Relaxed point defects in Cd5Se4S (P3m1)

Each is one defect in a periodic cell, named by the atoms that it adds and removes. Nearby atoms may have rearranged, and its site needn't be the most stable one. Unless it was free, the lattice is the bulk crystal's, which may come from another functional.

One interstitial Ag atom (AgCd40S8Se32), relaxed in r2SCAN+rVV10 with the lattice free:
81
Lattice="8.5822 -0.0004 0.0004 4.2914 -7.4322 0.0004 -0.0019 0.0011 -35.0217" pbc="T T T"
Cd 2.177 -3.714 -34.973
Cd 0.038 -0.007 -34.967
Cd 4.317 -0.006 -34.973
Cd 6.467 -3.719 -34.894
S 4.314 -4.963 -34.284
S 8.62 -4.962 -34.285
S 2.179 -1.243 -34.28
S 6.468 -1.232 -34.284
Cd 4.317 -4.962 -31.724
Cd 8.618 -4.961 -31.726
Cd 2.179 -1.243 -31.725
Cd 6.468 -1.236 -31.724
Se 6.468 -3.719 -30.857
Se 2.177 -3.719 -30.842
Se 0.034 -0.005 -30.844
Se 4.322 -0.003 -30.842
Cd 2.176 -3.719 -28.177
Cd 6.467 -3.719 -28.19
Cd 0.031 -0.003 -28.179
Cd 4.321 -0.003 -28.177
S 4.323 -4.957 -27.482
S 8.611 -4.957 -27.481
S 2.176 -1.242 -27.478
S 6.467 -1.243 -27.482
Cd 4.321 -4.956 -24.939
Cd 8.61 -4.956 -24.938
Cd 2.175 -1.241 -24.935
Cd 6.466 -1.242 -24.939
Se 2.175 -3.719 -24.04
Se 6.465 -3.718 -24.039
Se 0.028 -0.001 -24.041
Se 4.321 -0.002 -24.04
Cd 2.173 -3.719 -21.394
Cd 6.464 -3.717 -21.394
Cd 0.026 0 -21.395
Cd 4.32 0 -21.394
Se 4.319 -4.956 -20.492
Se 8.609 -4.956 -20.492
Se 2.173 -1.24 -20.499
Se 6.464 -1.241 -20.492
Cd 4.322 -4.955 -17.851
Cd 8.607 -4.954 -17.851
Cd 2.174 -1.24 -17.859
Cd 6.465 -1.243 -17.851
Se 2.173 -3.716 -16.949
Se 6.464 -3.717 -16.934
Se 0.029 -0.002 -16.948
Se 4.318 -0.002 -16.949
Cd 2.174 -3.715 -14.316
Cd 6.464 -3.717 -14.296
Cd 0.032 -0.004 -14.315
Cd 4.317 -0.003 -14.316
Se 4.314 -4.96 -13.395
Se 8.615 -4.959 -13.395
Se 2.175 -1.241 -13.387
Se 6.465 -1.234 -13.395
Cd 4.302 -4.965 -10.769
Cd 8.622 -4.963 -10.768
Cd 2.174 -1.24 -10.76
Cd 6.464 -1.221 -10.769
Se 6.461 -3.716 -9.889
Se 2.172 -3.716 -9.822
Se 0.03 -0.002 -9.823
Se 4.317 -0.001 -9.822
Cd 6.452 -3.71 -7.281
Cd 2.166 -3.684 -7.2
Cd 0.055 -0.017 -7.202
Cd 4.286 -0.011 -7.2
Se 4.333 -4.945 -6.231
Se 8.578 -4.938 -6.232
Se 6.462 -1.258 -6.231
Se 2.172 -1.239 -6.215
Ag 10.743 -6.188 -4.977
Cd 2.182 -1.245 -3.557
Cd 4.362 -4.94 -3.503
Cd 8.557 -4.925 -3.502
Cd 6.472 -1.285 -3.503
Se 2.173 -3.715 -2.64
Se 6.457 -3.713 -2.574
Se 0.044 -0.011 -2.635
Se 4.317 -0.002 -2.64
